Relaxed structures: Si0.125Ge0.875/Si0.5Ge0.5 on Si(001)

Each layer is strained to the substrate's lattice, and an alloy is one quasirandom cell.

A superlattice of the two layers (Ge63Si33), relaxed in r2SCAN:
96
Lattice="7.682 0 0 0 7.682 0 0 0 34.0949" pbc="T T T"
Si 0.026 0.008 0.733
Ge 3.813 0 0.682
Ge 0.001 3.834 0.718
Ge 3.84 3.841 0.666
Si 1.909 0.012 2.118
Ge 5.774 0 2.115
Ge 1.934 3.831 2.145
Ge 5.748 3.841 2.144
Ge 1.921 5.795 3.547
Ge 1.95 1.887 3.579
Ge 5.73 1.914 3.593
Ge 5.76 5.768 3.582
Ge 0.001 1.916 5.012
Si 3.837 1.911 5.019
Ge 0.007 5.766 5.024
Ge 3.833 5.77 5.02
Ge 3.836 3.813 6.445
Ge 0 0.007 6.477
Ge 3.84 0.028 6.452
Ge 0.004 3.834 6.47
Ge 1.928 0.01 7.917
Ge 5.754 0.009 7.916
Ge 1.924 3.831 7.923
Ge 5.757 3.832 7.923
Ge 1.943 1.916 9.391
Ge 5.739 1.912 9.396
Ge 1.92 5.766 9.36
Ge 5.763 5.771 9.364
Ge 0.005 1.888 10.832
Si 3.837 1.913 10.809
Ge 0.004 5.796 10.832
Ge 3.839 5.768 10.811
Ge 0 3.838 12.248
Ge 3.841 3.812 12.221
Si 0.025 0.006 12.277
Ge 3.814 0.028 12.252
Si 1.901 0.009 13.672
Ge 5.781 0.013 13.673
Ge 1.927 3.835 13.685
Ge 5.754 3.829 13.686
Ge 1.939 1.894 15.122
Ge 1.919 5.791 15.098
Ge 5.761 5.763 15.114
Ge 5.741 1.92 15.158
Ge 0.011 1.938 16.582
Si 3.828 1.931 16.559
Ge 0 5.744 16.569
Ge 3.839 5.751 16.559
Si 3.833 3.816 17.945
Ge 3.839 0.028 17.984
Si 0.007 3.843 17.992
Ge 0 7.679 18.023
Si 5.747 3.815 19.318
Si 1.934 3.858 19.331
Si 5.748 0.025 19.398
Si 1.933 7.663 19.4
Si 5.735 1.942 20.735
Si 1.953 5.742 20.732
Ge 5.729 5.741 20.737
Ge 1.945 1.938 20.752
Si 3.872 1.952 22.145
Ge 0.032 5.728 22.143
Si 3.812 5.729 22.145
Ge 7.646 1.954 22.154
Ge 3.842 0 23.516
Si 3.841 3.841 23.521
Si 0 3.843 23.576
Ge -0.001 7.679 23.577
Ge 1.936 3.81 24.948
Ge 5.747 3.873 24.948
Ge 1.939 0.031 25.01
Ge 5.743 7.649 25.01
Si 1.952 1.942 26.411
Ge 5.732 1.94 26.409
Ge 1.951 5.741 26.41
Si 5.73 5.74 26.41
Ge 0.031 1.955 27.81
Si 3.815 1.956 27.812
Si 3.869 5.725 27.811
Ge 7.65 5.727 27.81
Ge 0 -0.001 29.238
Si 3.844 3.842 29.207
Ge 3.842 7.681 29.178
Si 7.68 3.841 29.251
Si 5.744 0.029 30.606
Si 5.753 3.812 30.592
Si 1.93 3.872 30.58
Si 1.939 7.651 30.604
Ge 1.949 1.922 31.96
Si 5.735 1.917 31.981
Si 1.947 5.759 31.976
Ge 5.737 5.766 31.975
Si 3.859 1.919 33.37
Ge 7.663 1.891 33.382
Ge 0.03 5.79 33.395
Si 3.816 5.763 33.371
